Relaxed structures from a DFT study of an O vacancy in a stack of amorphous SiO2 between Ru(0001) electrodes with 1.1 more O per nm²

They can include metastable forms and reference structures, such as a clean host or a free molecule. Learned potentials proposed many of the starting structures, and made any amorphous part.

A periodic cell (O73Ru75Si36), relaxed in r2SCAN:
184
Lattice="9.7515 0 0 0.3751 9.7442 0 0.5397 -0.2174 29.5115" pbc="T T T"
Ru 9.436 0.432 0.032
Ru 7.548 2.408 0.014
Ru 0.422 3.05 0.015
Ru 3.074 3.716 0.009
Ru 5.685 4.355 0.013
Ru 1.218 5.667 0.004
Ru 6.434 6.931 0.027
Ru 9.08 7.611 0.034
Ru 1.937 8.293 0.044
Ru 4.57 8.833 0.016
Ru 7.201 9.524 0.046
Ru 3.803 0.672 2.045
Ru 6.431 1.329 2.042
Ru 1.924 2.63 2.041
Ru 4.556 3.264 2.035
Ru 7.185 3.926 2.048
Ru 5.305 5.867 2.037
Ru 1.178 0.033 2.072
Ru 9.058 1.97 2.069
Ru 9.793 4.567 2.05
Ru 2.679 5.213 2.07
Ru 7.927 6.513 2.059
Ru 0.777 7.149 2.094
Ru 3.442 7.804 2.083
Ru 6.065 8.461 2.077
Ru 8.696 9.11 2.077
Ru 9.439 0.468 4.209
Ru 2.327 1.115 4.201
Ru 4.945 1.755 4.196
Ru 7.559 2.408 4.21
Ru 0.439 3.06 4.219
Ru 3.067 3.701 4.204
Ru 5.692 4.355 4.204
Ru 8.32 5.004 4.205
Ru 1.186 5.642 4.205
Ru 3.824 6.3 4.204
Ru 6.441 6.944 4.22
Ru 9.067 7.598 4.22
Ru 1.937 8.249 4.203
Ru 4.567 8.909 4.202
Ru 7.187 9.558 4.213
Ru 1.191 0.023 6.342
Ru 3.816 0.674 6.347
Ru 7.946 6.499 6.346
Ru 0.833 7.17 6.339
Ru 3.437 7.825 6.349
Ru 6.053 8.47 6.347
Ru 8.699 9.127 6.338
Ru 6.436 1.326 6.377
Ru 9.066 1.975 6.352
Ru 1.935 2.624 6.35
Ru 4.568 3.269 6.359
Ru 7.189 3.924 6.356
Ru 9.808 4.572 6.36
Ru 2.689 5.222 6.363
Ru 5.304 5.865 6.354
Ru 9.462 0.493 8.397
Ru 2.317 1.119 8.409
Ru 4.934 1.771 8.408
Ru 7.559 2.387 8.406
Ru 0.469 3.046 8.407
Ru 3.057 3.709 8.406
Ru 5.659 4.329 8.409
Ru 8.3 4.984 8.449
Ru 1.237 5.655 8.408
Ru 3.803 6.311 8.407
Ru 6.471 6.999 8.403
Ru 9.049 7.644 8.377
Ru 1.954 8.265 8.407
Ru 4.525 8.902 8.407
Ru 7.208 9.569 8.415
O 7.783 7.79 10.049
O 8.093 5.175 10.424
Si 8.08 6.606 11.16
O 9.54 6.875 11.857
O 6.862 6.712 12.226
O 5.51 8.974 12.63
O 2.686 0.609 12.873
O 4.311 6.576 13.018
Si 5.708 7.405 13.097
O 1.834 5.681 13.159
Si 0.706 6.87 13.181
O 1.511 8.259 13.378
Si 4.199 0.263 13.462
O 4.95 1.632 13.906
Si 3.305 5.635 13.881
O 4.031 4.182 14.017
Si 2.38 9.406 14.066
O 9.415 6.817 14.421
O 6.2 7.385 14.624
O 0.405 2.77 14.745
O 3.892 9.066 14.658
O 7.96 4.499 14.763
Si 4.369 2.836 14.861
O 1.185 0.405 15.246
O 2.979 6.198 15.372
O 2.979 2.304 15.454
Si 8.691 5.85 15.461
Si 9.033 3.568 15.578
Si 1.45 1.944 15.694
O 5.385 3.064 16.106
O 9.771 4.906 16.237
Si 6.292 7.31 16.219
O 7.73 6.617 16.487
O 8.494 2.585 16.774
Si 3.465 6.601 16.846
O 6.309 8.796 16.833
O 5.092 6.432 16.874
O 3.128 8.149 17.205
O 1.188 2.357 17.251
Si 5.631 2.802 17.696
O 6.314 1.357 17.998
O 2.701 5.747 18.008
Si 9.543 2.651 18.057
Si 6.216 9.585 18.237
O 6.588 3.918 18.341
O 4.198 2.901 18.444
O 4.314 -0.058 18.742
O 9.199 4.088 18.75
Si 3.409 8.728 18.695
O 1.771 -0.137 19.107
O 9.593 1.592 19.283
Si 7.722 4.536 19.292
O 7.42 6.12 19.301
O 7.044 8.778 19.357
Si 2.826 6.064 19.617
O 3.71 7.442 19.666
Si 3.652 3.145 19.941
Si 1.213 1.073 20.009
O 2.272 2.307 20.139
O 3.438 4.721 20.243
Si 7.552 7.481 20.157
O 9.113 7.709 20.434
O 1.546 6.423 20.521
O 7.677 3.96 20.807
O 4.81 2.751 21.017
O 0.883 0.416 21.429
Si 10.074 6.902 21.446
O 6.792 7.251 21.578
O 9.403 5.557 22.059
Si 8.498 4.215 22.168
O 3.648 1.091 22.515
Si 4.719 2.309 22.558
O 9.391 2.92 22.599
O 10.324 7.944 22.664
Si 1.328 9.379 22.832
Si 6.742 7.888 23.064
O 7.8 9.147 23.089
O 6.054 1.637 23.157
O 7.406 4.392 23.339
O 5.266 8.52 23.274
O 2.744 8.797 23.337
Si 3.729 -0.156 23.543
O 4.28 3.536 23.527
O 0.599 0.811 23.917
Si 6.989 0.655 24.03
Si 9.506 2.198 24.062
O 7.053 6.798 24.229
O 8.097 1.64 24.622
Si 7.267 5.241 24.72
O 3.859 0.582 24.982
Si 4.341 4.184 25.016
O 9.97 3.327 25.134
O 3.312 5.416 25.136
O 6.327 -0.139 25.267
O 5.858 4.674 25.379
O 0.792 5.779 25.931
Si 9.35 4.635 25.974
O 3.787 3.029 26.064
Si 3.889 1.455 26.326
Si 2.356 6.098 26.271
O 2.672 7.719 26.258
Si 6.357 9.482 26.824
O 5.326 1.246 27.142
O 2.764 0.624 27.204
O 5.039 8.523 27.187
Si 3.332 8.658 27.432
O 9.033 4.189 27.491
O 7.679 9.055 27.576
O 2.794 5.481 27.718
Ru 8.852 4.762 29.44
Ru 2.8 0.906 29.493
Ru 5.461 1.557 29.473
Ru 4.301 6.021 29.487

A periodic cell (O74Ru75Si36), relaxed in HSE06:
185
Lattice="9.7515 0 0 0.3751 9.7442 0 0.5397 -0.2174 29.5115" pbc="T T T"
Ru 2.275 1.18 0.031
Ru 4.917 1.877 0.008
Ru 0.379 3.193 0.034
Ru 8.321 5.042 0.036
Ru 9.455 0.482 0.082
Ru 7.553 2.54 0.07
Ru 3.075 3.847 0.053
Ru 5.707 4.446 0.07
Ru 1.258 5.74 0.081
Ru 3.74 6.343 0.052
Ru 6.476 7.032 0.076
Ru 9.058 7.724 0.084
Ru 1.95 8.38 0.129
Ru 4.575 8.931 0.072
Ru 7.2 9.606 0.104
Ru 1.936 2.718 2.04
Ru 1.191 0.135 2.101
Ru 3.807 0.773 2.063
Ru 6.433 1.426 2.054
Ru 9.073 2.065 2.09
Ru 4.57 3.362 2.058
Ru 7.183 4.019 2.078
Ru 9.813 4.658 2.091
Ru 2.691 5.307 2.113
Ru 5.324 5.967 2.067
Ru 7.936 6.609 2.083
Ru 0.78 7.239 2.12
Ru 3.458 7.899 2.124
Ru 6.081 8.556 2.107
Ru 8.699 9.214 2.1
Ru 9.443 0.57 4.2
Ru 2.34 1.223 4.2
Ru 4.957 1.858 4.187
Ru 7.57 2.501 4.213
Ru 0.457 3.156 4.21
Ru 3.076 3.791 4.192
Ru 5.699 4.455 4.204
Ru 8.335 5.101 4.204
Ru 1.194 5.743 4.215
Ru 3.841 6.397 4.205
Ru 6.452 7.039 4.217
Ru 9.082 7.699 4.216
Ru 1.946 8.342 4.198
Ru 4.582 9.018 4.197
Ru 7.201 9.658 4.211
Ru 1.198 0.12 6.302
Ru 3.833 0.769 6.318
Ru 6.442 1.423 6.346
Ru 9.082 2.072 6.324
Ru 1.946 2.724 6.321
Ru 4.571 3.365 6.339
Ru 7.193 4.022 6.322
Ru 9.815 4.662 6.328
Ru 2.706 5.315 6.337
Ru 5.315 5.966 6.315
Ru 7.959 6.594 6.307
Ru 0.841 7.274 6.31
Ru 3.447 7.922 6.321
Ru 6.058 8.568 6.305
Ru 8.714 9.225 6.305
Ru 9.457 0.596 8.331
Ru 2.326 1.221 8.345
Ru 4.95 1.907 8.343
Ru 7.544 2.48 8.345
Ru 0.494 3.129 8.346
Ru 3.047 3.785 8.335
Ru 3.772 6.429 8.342
Ru 6.518 7.118 8.341
Ru 9.018 7.723 8.314
Ru 2.001 8.352 8.343
Ru 4.518 8.976 8.345
Ru 7.241 9.651 8.34
Ru 5.693 4.394 8.352
Ru 8.29 5.08 8.364
Ru 1.271 5.753 8.35
O 7.806 7.798 10.004
O 8.067 5.17 10.332
Si 8.075 6.586 11.09
O 9.53 6.807 11.817
O 6.855 6.689 12.157
O 5.486 8.923 12.598
O 2.67 0.55 12.834
O 4.32 6.507 12.992
Si 5.706 7.354 13.048
O 1.842 5.631 13.12
Si 0.697 6.804 13.137
O 1.484 8.203 13.333
Si 4.177 0.207 13.433
O 4.927 1.571 13.89
Si 3.305 5.577 13.854
O 4.028 4.125 14.011
Si 2.355 9.347 14.016
O 9.418 6.727 14.384
O 6.209 7.336 14.572
O 3.86 9.008 14.616
O 0.377 2.706 14.717
O 7.947 4.428 14.745
Si 4.352 2.773 14.849
O 1.161 0.345 15.194
O 2.97 6.14 15.343
O 2.952 2.245 15.416
Si 8.684 5.779 15.428
Si 9.014 3.497 15.561
Si 1.427 1.878 15.653
O 5.356 2.986 16.109
O 9.747 4.832 16.221
Si 6.289 7.252 16.164
O 7.722 6.558 16.444
O 8.479 2.508 16.751
O 5.087 6.381 16.82
Si 3.459 6.535 16.816
O 6.302 8.733 16.782
O 1.168 2.277 17.212
O 3.109 8.071 17.201
Si 5.621 2.709 17.693
O 6.305 1.265 17.973
Si 9.532 2.563 18.028
O 2.715 5.665 17.979
Si 6.215 9.491 18.198
O 4.194 2.795 18.449
O 6.577 3.805 18.375
O 9.185 3.989 18.733
Si 3.408 8.636 18.69
O 4.698 9.577 18.725
O 2.159 9.515 19.134
O 9.596 1.496 19.245
Si 7.721 4.42 19.316
O 7.055 8.667 19.292
O 7.396 5.998 19.351
Si 2.821 5.973 19.589
O 3.702 7.347 19.653
Si 3.64 3.054 19.935
Si 1.204 0.993 19.999
O 2.255 2.229 20.124
Si 7.543 7.397 20.14
O 3.432 4.632 20.218
O 9.108 7.613 20.392
O 1.536 6.321 20.489
O 7.734 3.83 20.828
O 4.779 2.653 21.027
O 0.856 0.377 21.433
Si 10.07 6.82 21.409
O 6.78 7.26 21.568
O 9.394 5.497 22.052
Si 8.506 4.156 22.203
O 3.58 1.05 22.566
Si 4.655 2.255 22.576
O 10.306 7.875 22.614
O 9.419 2.919 22.731
Si 1.293 9.308 22.818
Si 6.69 7.878 23.056
O 7.747 9.131 23.143
O 5.976 1.618 23.243
O 7.364 4.37 23.314
O 5.222 8.507 23.266
O 2.701 8.735 23.35
O 4.162 3.511 23.477
Si 4.047 9.542 23.581
O 0.525 0.695 23.926
Si 6.938 0.635 24.091
Si 9.511 2.11 24.143
O 6.932 6.758 24.202
O 8.062 1.622 24.656
Si 7.081 5.206 24.657
O 3.797 0.495 25.036
Si 4.229 4.12 24.974
O 3.289 5.401 25.165
O 6.289 -0.155 25.333
O 10.101 3.107 25.283
O 5.736 4.59 25.317
O 8.264 4.997 25.727
O 3.673 2.972 26.01
Si 3.837 1.419 26.348
Si 9.64 4.336 26.283
O 0.964 5.555 26.26
Si 2.499 6.04 26.433
O 2.736 7.663 26.375
Si 5.981 -0.197 26.907
O 5.283 1.301 27.156
O 2.742 0.614 27.276
O 5.061 8.572 27.317
Si 3.343 8.659 27.538
O 7.706 9.191 27.639
O 9.457 3.757 27.793
O 3.062 5.458 27.856

A periodic cell (O73Ru75Si36), relaxed in HSE06:
184
Lattice="9.7515 0 0 0.3751 9.7442 0 0.5397 -0.2174 29.5115" pbc="T T T"
Ru 2.24 1.143 0.019
Ru 4.902 1.817 -0.001
Ru 7.514 2.476 0.049
Ru 0.394 3.115 0.046
Ru 3.042 3.777 0.046
Ru 5.675 4.389 0.05
Ru 3.698 6.283 0.018
Ru 9.428 0.45 0.071
Ru 1.216 5.689 0.057
Ru 6.438 6.994 0.061
Ru 9.035 7.675 0.07
Ru 1.925 8.337 0.099
Ru 4.55 8.874 0.054
Ru 7.175 9.556 0.101
Ru 1.901 2.67 2.036
Ru 4.542 3.312 2.042
Ru 5.288 5.915 2.039
Ru 1.16 0.081 2.084
Ru 3.777 0.722 2.055
Ru 6.408 1.376 2.051
Ru 9.038 2.017 2.075
Ru 7.159 3.972 2.053
Ru 9.768 4.613 2.066
Ru 2.655 5.258 2.085
Ru 7.908 6.552 2.067
Ru 0.755 7.192 2.101
Ru 3.422 7.847 2.105
Ru 6.049 8.505 2.095
Ru 8.671 9.164 2.088
Ru 9.415 0.523 4.188
Ru 2.311 1.169 4.187
Ru 4.925 1.808 4.176
Ru 7.538 2.456 4.198
Ru 0.422 3.109 4.198
Ru 3.046 3.746 4.176
Ru 5.669 4.408 4.185
Ru 8.302 5.052 4.189
Ru 1.161 5.691 4.198
Ru 3.809 6.345 4.186
Ru 6.421 6.987 4.201
Ru 9.051 7.645 4.196
Ru 1.913 8.291 4.183
Ru 4.549 8.966 4.18
Ru 7.17 9.609 4.197
Ru 1.167 0.071 6.287
Ru 3.802 0.719 6.299
Ru 6.412 1.374 6.33
Ru 9.049 2.025 6.311
Ru 1.914 2.675 6.306
Ru 4.542 3.317 6.32
Ru 7.164 3.974 6.311
Ru 9.782 4.615 6.314
Ru 2.674 5.265 6.32
Ru 5.284 5.917 6.3
Ru 7.926 6.546 6.295
Ru 0.81 7.225 6.295
Ru 3.415 7.873 6.305
Ru 6.027 8.518 6.288
Ru 8.683 9.176 6.287
Ru 9.429 0.554 8.317
Ru 2.291 1.175 8.329
Ru 4.92 1.86 8.329
Ru 7.513 2.431 8.329
Ru 0.465 3.075 8.332
Ru 3.017 3.733 8.317
Ru 5.662 4.346 8.336
Ru 1.242 5.705 8.335
Ru 3.74 6.383 8.326
Ru 6.488 7.07 8.33
Ru 8.989 7.677 8.296
Ru 1.97 8.297 8.329
Ru 4.489 8.923 8.328
Ru 7.213 9.602 8.326
Ru 8.26 5.04 8.36
O 7.794 7.783 9.989
O 8.069 5.17 10.333
Si 8.083 6.587 11.091
O 9.545 6.814 11.809
O 6.876 6.712 12.172
O 5.495 8.948 12.602
O 2.681 0.577 12.845
O 4.351 6.523 13.017
O 1.867 5.66 13.126
Si 0.713 6.824 13.133
Si 5.729 7.383 13.065
O 1.489 8.231 13.328
Si 4.187 0.229 13.444
O 4.938 1.589 13.912
Si 3.325 5.6 13.872
O 4.038 4.143 14.032
Si 2.362 9.369 14.023
O 9.433 6.742 14.378
O 6.237 7.397 14.588
O 3.868 9.023 14.62
O 0.386 2.719 14.737
O 7.962 4.446 14.759
Si 4.363 2.791 14.873
O 1.172 0.362 15.208
O 2.961 2.261 15.436
Si 8.704 5.799 15.432
O 2.987 6.166 15.358
Si 9.028 3.518 15.581
Si 1.437 1.894 15.674
O 5.363 3.004 16.135
O 9.768 4.856 16.227
Si 6.321 7.296 16.18
O 7.746 6.582 16.446
O 8.494 2.54 16.779
O 5.11 6.431 16.826
Si 3.482 6.573 16.827
O 6.361 8.767 16.821
O 1.18 2.3 17.231
O 3.121 8.108 17.207
Si 5.643 2.749 17.722
O 6.334 1.309 18.013
O 2.747 5.702 17.995
Si 9.549 2.601 18.055
Si 6.244 9.532 18.233
O 6.599 3.863 18.376
O 4.226 2.842 18.493
O 4.339 -0.12 18.717
Si 3.424 8.684 18.692
O 9.201 4.032 18.753
O 2.181 9.572 19.13
O 9.623 1.547 19.284
Si 7.737 4.483 19.322
O 7.426 6.064 19.347
O 7.053 8.718 19.358
Si 2.843 6.023 19.604
O 3.723 7.399 19.66
Si 1.239 1.039 20.021
Si 3.669 3.108 19.978
O 2.288 2.275 20.156
O 3.448 4.687 20.247
Si 7.558 7.438 20.184
O 9.118 7.666 20.449
O 1.552 6.383 20.489
O 7.724 3.917 20.842
O 4.805 2.726 21.077
Si 10.103 6.869 21.44
O 0.918 0.4 21.45
O 6.802 7.252 21.613
O 9.444 5.529 22.073
Si 8.538 4.192 22.203
O 3.654 1.08 22.598
Si 4.727 2.291 22.62
O 10.37 7.917 22.646
O 9.425 2.904 22.653
Si 1.353 9.357 22.849
Si 6.751 7.866 23.109
O 6.055 1.609 23.223
O 7.805 9.122 23.162
O 5.28 8.504 23.334
O 7.454 4.385 23.376
O 2.757 8.783 23.391
Si 3.742 -0.175 23.612
O 4.304 3.53 23.577
O 0.596 0.776 23.937
Si 6.992 0.63 24.097
Si 9.52 2.168 24.107
O 7.07 6.771 24.265
O 8.109 1.616 24.662
Si 7.304 5.22 24.762
O 3.87 0.547 25.059
Si 4.376 4.168 25.066
O 9.983 3.281 25.195
O 3.355 5.401 25.214
O 6.337 -0.144 25.349
O 5.896 4.646 25.419
Si 9.385 4.59 26.047
O 0.839 5.723 26.017
O 3.818 3.009 26.103
Si 2.397 6.077 26.347
O 2.698 7.699 26.326
Si 3.903 1.44 26.389
Si 6.368 9.485 26.908
O 5.335 1.248 27.216
O 2.77 0.628 27.273
O 5.043 8.537 27.288
Si 3.327 8.658 27.503
O 9.068 4.143 27.564
O 7.69 9.039 27.646
O 2.847 5.48 27.8
Ru 8.825 4.782 29.495
